Relaxed surfaces of BiSc3Te2 (R-3m)

Miller indices refer to the conventional cell with roughly a = 4.1 Å, c = 30.7 Å. A slab's termination, or an adsorbate's site, needn't be the most stable one. Unless it was free, the lattice is the bulk crystal's, which may come from another functional.

A (01-12) slab (4 Bi, 12 Sc and 8 Te atoms), relaxed in r2SCAN+rVV10:
24
Lattice="4.1885 0 0 0 10.5071 0 0 0 28.6235" pbc="T T F"
Te 0 2.184 7.481
Sc 2.094 0.268 8.45
Bi 0 8.729 8.759
Sc 2.094 3.419 9.098
Sc 2.094 7.029 9.938
Te 0 4.963 10.526
Te 2.094 1.347 11.088
Sc 0 9.855 11.67
Sc 0 2.785 12.557
Bi 2.094 8.028 12.612
Sc 0 6.068 13.273
Te 2.094 4.142 14.141
Te 0 0.522 14.482
Sc 2.094 9.102 15.351
Bi 0 7.142 16.011
Sc 2.094 1.878 16.066
Sc 2.094 5.315 16.954
Te 0 3.317 17.535
Te 2.094 10.207 18.098
Sc 0 8.142 18.686
Sc 0 1.244 19.526
Bi 2.094 6.441 19.865
Sc 0 4.396 20.174
Te 2.094 2.479 21.142

A (01-15) slab (10 Bi, 30 Sc and 20 Te atoms), relaxed in r2SCAN+rVV10:
60
Lattice="8.377 0 0 2.0942 11.8785 0 0 0 30.512" pbc="T T F"
Sc 6.271 1.062 8.069
Te 8.379 10.261 8.569
Te 4.187 10.379 8.59
Bi 4.205 6.196 8.701
Bi 8.362 6.3 8.724
Sc 2.191 8.25 9.045
Sc 6.188 8.265 9.048
Te 4.107 2.215 9.311
Te 8.456 2.194 9.304
Sc 6.319 4.285 9.438
Sc 2.056 4.381 9.428
Sc 2.089 11.324 10.455
Sc 6.288 11.331 10.456
Sc 4.186 6.554 11.827
Sc 8.378 6.555 11.835
Te 2.097 8.666 11.846
Te 6.28 8.669 11.847
Sc 4.182 2.417 12.28
Sc 8.383 2.42 12.276
Bi 2.095 4.51 12.252
Bi 6.281 4.509 12.261
Te 2.092 0.281 12.409
Te 6.283 0.291 12.404
Sc 4.184 9.512 13.728
Sc 8.381 9.503 13.737
Te 4.189 6.805 14.883
Te 8.377 6.801 14.884
Sc 2.095 4.713 15.152
Sc 6.283 4.705 15.163
Sc 2.094 0.591 15.349
Bi 4.188 2.648 15.256
Bi 8.377 2.648 15.256
Sc 6.282 0.583 15.36
Te 2.094 10.373 15.628
Te 6.283 10.37 15.629
Sc 2.09 7.672 16.775
Sc 6.287 7.662 16.784
Te 2.094 5.005 18.108
Te 6.285 5.015 18.103
Sc 4.195 2.878 18.232
Sc 8.371 2.875 18.236
Bi 2.096 0.787 18.251
Bi 6.282 0.786 18.26
Te 4.191 8.506 18.665
Te 8.374 8.508 18.666
Sc 2.093 10.619 18.677
Sc 6.285 10.621 18.685
Sc 4.183 5.843 20.056
Sc 8.383 5.85 20.057
Sc 6.321 0.915 21.084
Sc 2.058 1.011 21.074
Te 4.27 3.08 21.201
Te 8.298 3.102 21.208
Sc 4.283 8.909 21.464
Sc 8.28 8.924 21.467
Bi 2.109 10.874 21.788
Bi 6.266 10.978 21.811
Te 6.284 6.795 21.922
Te 2.092 6.914 21.943
Sc 2.106 4.234 22.443

A (01-18) slab (5 Bi, 15 Sc and 10 Te atoms), relaxed in r2SCAN+rVV10:
30
Lattice="4.1885 0 0 0 14.0753 0 0 0 26.6236" pbc="T T F"
Te 0 4.823 7.409
Bi 0 9.024 7.755
Sc 2.094 6.882 7.929
Sc 0 2.029 8.289
Sc 2.094 10.988 8.446
Te 0 13.202 8.407
Te 2.094 2.481 10.127
Sc 0 4.591 10.374
Sc 2.094 13.635 10.562
Bi 2.094 6.636 10.756
Sc 0 8.701 10.843
Te 2.094 10.755 11.28
Te 0 14.014 12.695
Sc 2.094 2.041 13.013
Bi 0 4.104 13.312
Sc 0 11.142 13.312
Sc 2.094 6.167 13.61
Te 0 8.27 13.928
Te 2.094 11.529 15.343
Sc 0 13.583 15.781
Bi 2.094 1.572 15.868
Sc 2.094 8.649 16.061
Sc 0 3.618 16.25
Te 2.094 5.728 16.497
Te 0 9.082 18.217
Sc 2.094 11.295 18.177
Sc 0 6.18 18.335
Sc 2.094 1.327 18.694
Bi 0 13.259 18.869
Te 0 3.385 19.214

A (10-11) slab (4 Bi, 12 Sc and 8 Te atoms), relaxed in r2SCAN+rVV10 with the first 10 atoms held:
24
Lattice="4.1885 0 0 -2.0942 10.2962 0 0 0 29.9078" pbc="T T F"
Sc 0 5.361 12.054
Sc 0 1.955 12.457
Te 2.094 7.187 13.056
Bi 2.094 0.426 13.855
Te 0 3.961 14.654
Sc 2.094 9.193 15.253
Sc 2.094 5.787 15.656
Sc 2.094 2.381 16.059
Te 0 7.613 16.658
Bi 0 0.852 17.457
Te 0 3.2 7.541
Sc 2.094 4.925 8.729
Sc 2.094 1.682 9.023
Te 0 6.767 9.46
Bi 2.094 10.241 10.076
Te 2.094 3.526 11.189
Sc 0 8.83 11.57
Te 2.094 4.378 18.265
Sc 0 6.227 19.102
Sc 0 9.742 19.088
Sc 0 2.745 19.574
Te 2.094 7.869 20.339
Bi 2.094 1.892 21.465
Sc 0 0.027 21.672
